Relaxed point defects in AgNbO3 (C2/m)

Each is one defect in a periodic cell, named by the atoms that it adds and removes. Nearby atoms may have rearranged, and its site needn't be the most stable one. Unless it was free, the lattice is the bulk crystal's, which may come from another functional.

One O vacancy (Ag16Nb16O47), relaxed in r2SCAN:
79
Lattice="0.0097 -8.6194 -7.8668 -0.0097 -8.6194 7.8668 -9.4453 0 -23.4376" pbc="T T T"
O -8.393 -10.008 -25.71
O -8.393 -7.231 -25.71
Ag -7.943 -11.423 -24.205
Ag -7.943 -5.816 -24.205
O -7.672 -12.951 -22.747
O -7.672 -4.288 -22.747
Ag -6.63 -9.893 -22.254
Ag -6.63 -7.345 -22.254
Nb -7.141 -12.954 -20.916
Nb -7.141 -4.284 -20.916
O -8.207 -11.462 -20.359
O -8.207 -5.776 -20.359
O -8.303 -14.311 -20.256
O -8.303 -2.928 -20.256
O -8.104 -8.619 -19.912
Nb -9.431 -10.274 -19.451
Nb -9.431 -6.965 -19.451
O -5.812 -10.059 -18.887
O -5.812 -7.179 -18.887
Nb -6.9 -8.619 -18.259
O -8.39 -10.038 -17.818
O -8.39 -7.201 -17.818
O -6.301 -8.619 -16.459
Ag -8.092 -11.465 -16.341
Ag -8.092 -5.774 -16.341
Ag -5.967 -10.061 -14.981
O -2.952 -8.619 -15.034
Ag -5.967 -7.178 -14.981
O -5.61 -14.231 -13.453
O -5.61 -3.008 -13.453
O -5.719 -11.389 -13.423
O -5.719 -5.85 -13.423
Nb -2.328 -8.619 -13.268
O -3.492 -10.006 -12.538
O -3.492 -7.232 -12.538
O -7.987 -8.619 -12.211
O -3.459 -12.841 -12.07
O -3.459 -4.397 -12.07
Nb -4.612 -14.555 -11.839
Nb -4.694 -11.265 -11.789
Nb -4.694 -5.974 -11.789
Nb -4.612 -2.683 -11.839
O -5.95 -12.853 -11.373
O -5.95 -4.385 -11.373
O -5.786 -10.01 -10.793
O -5.786 -7.229 -10.793
Nb -7.102 -8.619 -10.658
O -3.742 -14.266 -10.002
O -3.742 -2.973 -10.002
O -3.712 -11.415 -9.927
O -3.712 -5.823 -9.927
Ag -3.418 -15.741 -8.576
Ag -3.418 -1.498 -8.576
Ag -4.744 -9.987 -8.397
Ag -4.744 -7.251 -8.397
O -2.976 -8.619 -7.21
Ag -1.156 -11.446 -7.111
Ag -1.156 -5.793 -7.111
O -0.918 -10.019 -5.646
Nb -2.351 -8.619 -5.553
O -0.918 -7.22 -5.646
O -3.467 -10.036 -4.689
O -3.467 -7.202 -4.689
Nb -0.125 -10.369 -3.834
Nb -0.125 -6.87 -3.834
O -1.055 -8.619 -3.524
O -1.123 -14.315 -3.136
O -1.237 -11.573 -3.108
O -1.237 -5.666 -3.108
O -1.123 -2.924 -3.136
Nb -2.434 -13.087 -2.309
Nb -2.434 -4.152 -2.309
O -1.647 -12.935 -0.625
O -1.647 -4.303 -0.625
Ag -1.137 -11.447 0.741
Ag -1.137 -5.791 0.741
O -0.92 -10.019 2.204
O -0.92 -7.22 2.204
O -1.152 -8.619 4.28
